Relaxed point defects in CsIr2Al9 (P6/mmm)

Each is one defect in a periodic cell, named by the atoms that it adds and removes. Nearby atoms may have rearranged, and its site needn't be the most stable one. Unless it was free, the lattice is the bulk crystal's, which may come from another functional.

One interstitial H atom (Al18Cs2HIr4), relaxed in r2SCAN with the lattice free:
25
Lattice="0 0 -8.1675 -4.0893 -7.1784 0 -8.1786 0 0" pbc="T T T"
Cs -8.146 0 -8.161
Al -6.779 -5.642 -6.139
Al -9.647 -5.435 -6.139
Al -4.057 -4.096 -6.139
Al -8.146 -3.082 -6.139
Al -5.557 -1.743 -6.139
Al -2.69 -1.536 -6.139
H -6.015 0 -6.139
Ir -8.208 -4.81 -4.106
Al -6.156 -3.598 -4.079
Al -2.067 -3.579 -4.079
Ir -4.119 -2.368 -4.106
Cs -8.146 0 -4.118
Al -3.989 0 -3.926
Al -9.648 -5.608 -2.056
Al -6.718 -5.556 -2.056
Al -4.122 -4.078 -2.056
Al -8.211 -3.1 -2.056
Al -5.558 -1.569 -2.056
Al -2.629 -1.622 -2.056
Al -3.989 0 -0.186
Ir -8.208 -4.81 -0.005
Al -6.156 -3.598 -0.032
Al -2.067 -3.579 -0.032
Ir -4.119 -2.368 -0.005
